Relaxed structures: Hf2In4Ga

One point defect at a time was put into Hf2In4Ga: Ga vacancy; In-on-Hf antisite; Ga interstitial. The perfect cell has 28 atoms. Its lattice was held, and the atoms relaxed.

Hf2In4Ga (P4/mbm), relaxed in PBEsol (VASP):
{"group": "P4/mbm", "cell": {"a": 10.029, "c": 3.013}, "sites": [["Ga", "2c", 0, 0.5, 0.5], ["Hf", "4g", 0.1698, 0.6698, 0], ["In", "8j", 0.0672, 0.2102, 0.5]]}

Hf2In4Ga (P4/mbm), relaxed in revTPSS (VASP):
{"group": "P4/mbm", "cell": {"a": 10.009, "c": 3.019}, "sites": [["Ga", "2c", 0, 0.5, 0.5], ["Hf", "4g", 0.1695, 0.6695, 0], ["In", "8j", 0.0673, 0.21, 0.5]]}

Hf2In4Ga (P4/mbm), relaxed in r2SCAN-L (VASP):
{"group": "P4/mbm", "cell": {"a": 10.132, "c": 3.047}, "sites": [["Ga", "2c", 0, 0.5, 0.5], ["Hf", "4g", 0.1688, 0.6688, 0], ["In", "8j", 0.0681, 0.2101, 0.5]]}

A neutral Ga vacancy in Hf2In4Ga (P4/mbm), 28-atom cell, relaxed in r2SCAN (VASP):
{"group": "Cmmm", "cell": {"a": 14.29, "b": 14.29, "c": 6.081}, "sites": [["Ga", "2a", 0, 0, 0], ["Ga", "2c", 0, 0.5, 0.5], ["Ga", "2d", 0, 0, 0.5], ["Hf", "8n", 0, 0.333, 0.2519], ["Hf", "8o", 0.1687, 0, 0.2489], ["In", "8p", 0.1106, 0.1781, 0], ["In", "8p", 0.1738, 0.3936, 0], ["In", "8q", 0.1108, 0.1799, 0.5], ["In", "8q", 0.1802, 0.3884, 0.5]]}

A neutral Ga vacancy in Hf2In4Ga (P4/mbm), 28-atom cell, relaxed in PBEsol (VASP):
{"group": "Cmmm", "cell": {"a": 14.183, "b": 14.183, "c": 6.026}, "sites": [["Ga", "2a", 0, 0, 0], ["Ga", "2c", 0, 0.5, 0.5], ["Ga", "2d", 0, 0, 0.5], ["Hf", "8n", 0, 0.3323, 0.252], ["Hf", "8o", 0.1692, 0, 0.2488], ["In", "8p", 0.1112, 0.1782, 0], ["In", "8p", 0.1735, 0.3935, 0], ["In", "8q", 0.111, 0.1796, 0.5], ["In", "8q", 0.1803, 0.3878, 0.5]]}

A neutral In-on-Hf antisite in Hf2In4Ga (P4/mbm), 28-atom cell, relaxed in r2SCAN (VASP):
{"group": "Amm2", "cell": {"a": 6.081, "b": 14.29, "c": 14.29}, "sites": [["Ga", "4c", 0.2341, 0, 0.9969], ["Ga", "4c", 0.2445, 0, 0.5008], ["Hf", "2a", 0, 0, 0.3339], ["Hf", "2b", 0.5, 0, 0.3286], ["Hf", "2b", 0.5, 0, 0.6678], ["Hf", "4d", 0, 0.1709, 0.9981], ["Hf", "4e", 0.5, 0.1653, 0.9996], ["In", "2a", 0, 0, 0.6745], ["In", "8f", 0.2504, 0.1098, 0.1782], ["In", "8f", 0.251, 0.1771, 0.3905], ["In", "8f", 0.2535, 0.1174, 0.8198], ["In", "8f", 0.2548, 0.1833, 0.6125]]}

A neutral In-on-Hf antisite in Hf2In4Ga (P4/mbm), 28-atom cell, relaxed in PBEsol (VASP):
{"group": "Amm2", "cell": {"a": 6.026, "b": 14.183, "c": 14.183}, "sites": [["Ga", "4c", 0.2378, 0, 0.9971], ["Ga", "4c", 0.2476, 0, 0.5004], ["Hf", "2a", 0, 0, 0.3333], ["Hf", "2b", 0.5, 0, 0.328], ["Hf", "2b", 0.5, 0, 0.6693], ["Hf", "4d", 0, 0.171, 0.9982], ["Hf", "4e", 0.5, 0.1667, 0.9998], ["In", "2a", 0, 0, 0.6741], ["In", "8f", 0.2503, 0.1101, 0.1781], ["In", "8f", 0.2508, 0.1771, 0.39], ["In", "8f", 0.253, 0.1173, 0.8201], ["In", "8f", 0.2542, 0.1829, 0.6129]]}

A neutral Ga interstitial in Hf2In4Ga (P4/mbm), 28-atom cell, relaxed in r2SCAN (VASP):
{"group": "Amm2", "cell": {"a": 6.081, "b": 14.29, "c": 14.29}, "sites": [["Ga", "2b", 0.5, 0, 0.8828], ["Ga", "4c", 0.2113, 0, 0.0108], ["Ga", "4c", 0.267, 0, 0.5012], ["Hf", "2a", 0, 0, 0.3329], ["Hf", "2a", 0, 0, 0.6654], ["Hf", "2b", 0.5, 0, 0.3296], ["Hf", "2b", 0.5, 0, 0.6744], ["Hf", "4d", 0, 0.1741, 0.9986], ["Hf", "4e", 0.5, 0.1641, 0.9967], ["In", "8f", 0.2328, 0.13, 0.8104], ["In", "8f", 0.2505, 0.1128, 0.1795], ["In", "8f", 0.2531, 0.1756, 0.3892], ["In", "8f", 0.2535, 0.1794, 0.607]]}

A neutral Ga interstitial in Hf2In4Ga (P4/mbm), 28-atom cell, relaxed in PBEsol (VASP):
{"group": "Amm2", "cell": {"a": 6.026, "b": 14.183, "c": 14.183}, "sites": [["Ga", "2b", 0.5, 0, 0.8817], ["Ga", "4c", 0.2133, 0, 0.0118], ["Ga", "4c", 0.263, 0, 0.5011], ["Hf", "2a", 0, 0, 0.332], ["Hf", "2a", 0, 0, 0.6666], ["Hf", "2b", 0.5, 0, 0.3294], ["Hf", "2b", 0.5, 0, 0.6742], ["Hf", "4d", 0, 0.1739, 0.9984], ["Hf", "4e", 0.5, 0.1646, 0.9966], ["In", "8f", 0.2331, 0.131, 0.8101], ["In", "8f", 0.2506, 0.1136, 0.1798], ["In", "8f", 0.253, 0.1753, 0.3892], ["In", "8f", 0.2532, 0.1794, 0.6069]]}

A neutral Ga interstitial in Hf2In4Ga (P4/mbm), 28-atom cell, relaxed in revTPSS (VASP):
{"group": "Amm2", "cell": {"a": 6.038, "b": 14.155, "c": 14.155}, "sites": [["Ga", "2b", 0.5, 0, 0.8816], ["Ga", "4c", 0.2137, 0, 0.0115], ["Ga", "4c", 0.2644, 0, 0.5011], ["Hf", "2a", 0, 0, 0.3323], ["Hf", "2a", 0, 0, 0.6665], ["Hf", "2b", 0.5, 0, 0.3293], ["Hf", "2b", 0.5, 0, 0.6743], ["Hf", "4d", 0, 0.1737, 0.9983], ["Hf", "4e", 0.5, 0.1642, 0.9966], ["In", "8f", 0.2334, 0.131, 0.8101], ["In", "8f", 0.2503, 0.1138, 0.18], ["In", "8f", 0.253, 0.1754, 0.3893], ["In", "8f", 0.2532, 0.1793, 0.6067]]}

A neutral Ga interstitial in Hf2In4Ga (P4/mbm), 28-atom cell, relaxed in r2SCAN-L (VASP):
{"group": "Amm2", "cell": {"a": 6.095, "b": 14.329, "c": 14.329}, "sites": [["Ga", "2b", 0.5, 0, 0.8832], ["Ga", "4c", 0.211, 0, 0.011], ["Ga", "4c", 0.2699, 0, 0.5012], ["Hf", "2a", 0, 0, 0.3335], ["Hf", "2a", 0, 0, 0.6647], ["Hf", "2b", 0.5, 0, 0.3296], ["Hf", "2b", 0.5, 0, 0.6745], ["Hf", "4d", 0, 0.1739, 0.9987], ["Hf", "4e", 0.5, 0.1639, 0.9968], ["In", "8f", 0.2328, 0.1298, 0.8103], ["In", "8f", 0.2504, 0.1128, 0.1797], ["In", "8f", 0.2528, 0.1757, 0.3891], ["In", "8f", 0.2532, 0.1794, 0.6068]]}
